Relaxed crystal structures

CsGa3S5 (P21/c), relaxed in r2SCAN+rVV10:
{"group": "P2_1/c", "cell": {"a": 10.62, "b": 12.73, "c": 6.919, "beta": 91.08}, "sites": [["Cs", "4e", 0.1395, 0.0798, 0.3672], ["Ga", "4e", 0.1647, 0.7002, 0.4839], ["Ga", "4e", 0.3688, 0.038, 0.8969], ["Ga", "4e", 0.4845, 0.724, 0.262], ["S", "4e", 0.0589, 0.6995, 0.7646], ["S", "4e", 0.1788, 0.5343, 0.3702], ["S", "4e", 0.3342, 0.1907, 0.748], ["S", "4e", 0.3573, 0.7089, 0.9935], ["S", "4e", 0.4543, 0.0505, 0.2119]]}

RbGa3S5 (P21/c), relaxed in r2SCAN+rVV10:
{"group": "P2_1/c", "cell": {"a": 10.366, "b": 12.626, "c": 6.886, "beta": 90.62}, "sites": [["Rb", "4e", 0.1393, 0.0827, 0.3649], ["Ga", "4e", 0.1566, 0.699, 0.4949], ["Ga", "4e", 0.3655, 0.0379, 0.8955], ["Ga", "4e", 0.4852, 0.7244, 0.2679], ["S", "4e", 0.0492, 0.6971, 0.7793], ["S", "4e", 0.1697, 0.5329, 0.376], ["S", "4e", 0.329, 0.1901, 0.7407], ["S", "4e", 0.354, 0.7097, 1.0018], ["S", "4e", 0.4508, 0.0498, 0.2122]]}

CsGa3Se5 (P21/c), relaxed in r2SCAN+rVV10:
{"group": "P2_1/c", "cell": {"a": 10.997, "b": 13.293, "c": 7.235, "beta": 91.1}, "sites": [["Cs", "4e", 0.1408, 0.0756, 0.3667], ["Ga", "4e", 0.1589, 0.6992, 0.484], ["Ga", "4e", 0.3677, 0.0393, 0.9004], ["Ga", "4e", 0.4816, 0.7243, 0.2621], ["Se", "4e", 0.0476, 0.6992, 0.7658], ["Se", "4e", 0.1713, 0.5306, 0.3719], ["Se", "4e", 0.3307, 0.1926, 0.7455], ["Se", "4e", 0.3511, 0.7039, 0.9916], ["Se", "4e", 0.454, 0.0488, 0.2184]]}

CsIn3S5 (P21/c), relaxed in r2SCAN+rVV10:
{"group": "P2_1/c", "cell": {"a": 11.011, "b": 13.437, "c": 7.35, "beta": 91.23}, "sites": [["Cs", "4e", 0.1389, 0.0816, 0.3637], ["In", "4e", 0.1488, 0.7003, 0.4977], ["In", "4e", 0.3603, 0.0381, 0.89], ["In", "4e", 0.4862, 0.7219, 0.2652], ["S", "4e", 0.0398, 0.6902, 0.7829], ["S", "4e", 0.1613, 0.5347, 0.361], ["S", "4e", 0.3212, 0.1947, 0.7364], ["S", "4e", 0.3504, 0.7064, 0.9955], ["S", "4e", 0.4471, 0.0441, 0.2141]]}

CsAl3Te5 (P21/c), relaxed in r2SCAN+rVV10:
{"group": "P2_1/c", "cell": {"a": 11.817, "b": 14.402, "c": 7.794, "beta": 90.76}, "sites": [["Cs", "4e", 0.1385, 0.076, 0.361], ["Al", "4e", 0.1553, 0.6992, 0.4879], ["Al", "4e", 0.3686, 0.0396, 0.9017], ["Al", "4e", 0.4819, 0.7231, 0.2665], ["Te", "4e", 0.0412, 0.6972, 0.7727], ["Te", "4e", 0.1695, 0.5314, 0.3677], ["Te", "4e", 0.3276, 0.1927, 0.7427], ["Te", "4e", 0.3486, 0.703, 0.9956], ["Te", "4e", 0.4509, 0.0471, 0.2236]]}

CsGa3Se5 (P21/c), no spin, relaxed in r2SCAN+rVV10:
{"group": "P2_1/c", "cell": {"a": 11.354, "b": 13.286, "c": 7.255, "beta": 100.89}, "sites": [["Cs", "4e", 0.1464, 0.0669, 0.2852], ["Ga", "4e", 0.1671, 0.7048, 0.3868], ["Ga", "4e", 0.3697, 0.0403, 0.8689], ["Ga", "4e", 0.4842, 0.7223, 0.2499], ["Se", "4e", 0.0535, 0.7011, 0.632], ["Se", "4e", 0.1812, 0.5359, 0.2771], ["Se", "4e", 0.3301, 0.195, 0.7107], ["Se", "4e", 0.3574, 0.7008, 0.9431], ["Se", "4e", 0.4544, 0.0466, 0.2079]]}

NaGa3Se5 (P21/c), relaxed in r2SCAN+rVV10:
{"group": "P2_1/c", "cell": {"a": 10.591, "b": 13.317, "c": 7.169, "beta": 81.06}, "sites": [["Na", "4e", 0.0917, 0.1126, 0.2465], ["Ga", "4e", 0.1521, 0.6983, 0.5716], ["Ga", "4e", 0.3707, 0.0388, 0.9173], ["Ga", "4e", 0.4889, 0.7211, 0.2631], ["Se", "4e", 0.0282, 0.7027, 0.882], ["Se", "4e", 0.1661, 0.5352, 0.436], ["Se", "4e", 0.3188, 0.1898, 0.7775], ["Se", "4e", 0.3505, 0.7036, 1.0262], ["Se", "4e", 0.4368, 0.0477, 0.2343]]}

KIn3S5 (R32), relaxed in r2SCAN+rVV10:
{"group": "R32", "cell": {"a": 14.078, "c": 17.244}, "sites": [["K", "3a", 0, 0, 0], ["K", "9e", 0.7417, 0, 0.5], ["In", "18f", 0.0166, 0.4192, 0.7511], ["In", "18f", 0.0711, 0.1868, 0.2697], ["S", "6c", 0, 0, 0.331], ["S", "9d", 0.5693, 0, 0], ["S", "9e", 0.1873, 0, 0.5], ["S", "18f", 0.0325, 0.4665, 0.3879], ["S", "18f", 0.0673, 0.8842, 0.132]]}

CsB3Se5 (P21/c), relaxed in r2SCAN:
{"group": "P2_1/c", "cell": {"a": 10.98, "b": 11.859, "c": 6.484, "beta": 90.71}, "sites": [["Cs", "4e", 0.1395, 0.0905, 0.3708], ["B", "4e", 0.2115, 0.7002, 0.4781], ["B", "4e", 0.389, 0.0377, 0.9035], ["B", "4e", 0.4812, 0.7268, 0.2633], ["Se", "4e", 0.1131, 0.712, 0.7517], ["Se", "4e", 0.2215, 0.5343, 0.3819], ["Se", "4e", 0.3624, 0.1825, 0.7452], ["Se", "4e", 0.3738, 0.7091, 0.9936], ["Se", "4e", 0.4629, 0.0593, 0.2025]]}

NaB3Se5 (Pna21), relaxed in r2SCAN:
{"group": "Pna2_1", "cell": {"a": 12.388, "b": 10.363, "c": 6.384}, "sites": [["Na", "4a", 0.0673, -0.0967, 0.91], ["B", "4a", -0.0099, 0.3472, -0.2206], ["B", "4a", 0.1852, 0.5275, -0.0422], ["B", "4a", 0.1566, 0.2269, 0.1275], ["Se", "4a", 0.0714, 0.5004, 0.7325], ["Se", "4a", 0.0319, 0.1944, -0.0543], ["Se", "4a", 0.2343, 0.3837, 0.1615], ["Se", "4a", 0.8506, 0.3144, 0.6441], ["Se", "4a", 0.1689, 0.0697, 0.2993]]}

KB3Se5 (Pna21), relaxed in r2SCAN:
{"group": "Pna2_1", "cell": {"a": 12.889, "b": 10.736, "c": 6.295}, "sites": [["K", "4a", 0.0578, 0.8959, 0.9], ["B", "4a", 0.9881, 0.3572, 0.7673], ["B", "4a", 0.1812, 0.5257, 0.933], ["B", "4a", 0.1605, 0.2295, 0.0914], ["Se", "4a", 0.0681, 0.5034, 0.7128], ["Se", "4a", 0.0329, 0.2047, 0.9213], ["Se", "4a", 0.2382, 0.3798, 0.1142], ["Se", "4a", 0.8495, 0.3313, 0.6454], ["Se", "4a", 0.1809, 0.0755, 0.259]]}

CsB3Se5 (P212121), relaxed in r2SCAN+rVV10:
{"group": "P2_12_12_1", "cell": {"a": 12.979, "b": 10.718, "c": 6.804}, "sites": [["Cs", "4a", 0.3882, 0.3972, 0.6951], ["B", "4a", 0.3005, 0.8502, 0.8869], ["B", "4a", 0.4028, 0.0894, 0.1144], ["B", "4a", 0.4307, 0.8001, 0.2748], ["Se", "4a", 0.3323, 0.0239, 0.8644], ["Se", "4a", 0.3693, 0.7201, 0.0462], ["Se", "4a", 0.4526, 0.9715, 0.3312], ["Se", "4a", 0.3089, 0.2276, 0.2346], ["Se", "4a", 0.4717, 0.6893, 0.4951]]}

KB3Se5 (P21212), relaxed in r2SCAN:
{"group": "P2_12_12", "cell": {"a": 7.218, "b": 6.644, "c": 9.326}, "sites": [["K", "2b", 0, 0.5, 0.4964], ["B", "2a", 0, 0, 0.1351], ["B", "4c", 0.8451, 0.8242, 0.8338], ["Se", "2a", 0, 0, 0.7112], ["Se", "4c", 0.8452, 0.7884, 0.0353], ["Se", "4c", 0.8251, 0.1559, 0.281]]}

KB3Se5 (P21), relaxed in r2SCAN+rVV10:
{"group": "P2_1", "cell": {"a": 7.258, "b": 6.481, "c": 9.171, "beta": 96.7}, "sites": [["K", "2a", 0.2109, 0, 0.4732], ["B", "2a", 0.078, 0.2275, 0.8336], ["B", "2a", 0.2727, 0.4175, 0.1395], ["B", "2a", 0.3758, 0.6, 0.8307], ["Se", "2a", 0.1114, 0.5641, 0.2878], ["Se", "2a", 0.1125, 0.19, 0.0398], ["Se", "2a", 0.2132, 0.4079, 0.7087], ["Se", "2a", 0.3975, 0.6452, 0.0359], ["Se", "2a", 0.477, 0.2735, 0.2887]]}

CsB3Se5 (P21), relaxed in r2SCAN+rVV10:
{"group": "P2_1", "cell": {"a": 7.295, "b": 6.478, "c": 9.962, "beta": 95.81}, "sites": [["Cs", "2a", 0.2176, 0.99, 0.4765], ["B", "2a", 0.0835, 0.2229, 0.8425], ["B", "2a", 0.2675, 0.414, 0.1257], ["B", "2a", 0.3767, 0.6007, 0.8443], ["Se", "2a", 0.1021, 0.5521, 0.2648], ["Se", "2a", 0.1155, 0.184, 0.0321], ["Se", "2a", 0.2202, 0.408, 0.7296], ["Se", "2a", 0.3902, 0.6464, 0.0326], ["Se", "2a", 0.4716, 0.275, 0.2621]]}

KB3S5 (C2), relaxed in r2SCAN:
{"group": "C2", "cell": {"a": 7.116, "b": 9.711, "c": 5.698, "beta": 105.39}, "sites": [["K", "2b", 0, 0.789, 0.5], ["B", "2a", 0, 0.3981, 0], ["B", "4c", 0.8377, 0.1147, 0.1213], ["S", "2a", 0, 0.0106, 0], ["S", "4c", 0.8449, 0.2958, 0.1693], ["S", "4c", 0.665, 0.0186, 0.2519]]}

KB3S5 (P1), relaxed in r2SCAN+rVV10:
{"group": "P1", "cell": {"a": 5.465, "b": 6.059, "c": 6.018, "alpha": 93.48, "beta": 100.46, "gamma": 111.23}, "sites": [["K", "1a", 0.211, 0.789, 0.5], ["B", "1a", 0.6361, 0.4471, 0.0142], ["B", "1a", 0.681, 0.9727, 0.0723], ["B", "1a", 0.0429, 0.2977, 0.8376], ["S", "1a", 0.815, -0.013, -0.186], ["S", "1a", 0.6035, 0.2018, 0.2126], ["S", "1a", 0.983, 0.5502, 0.938], ["S", "1a", 0.6294, 0.7078, 0.2141], ["S", "1a", 0.3556, 0.3485, 0.7351]]}
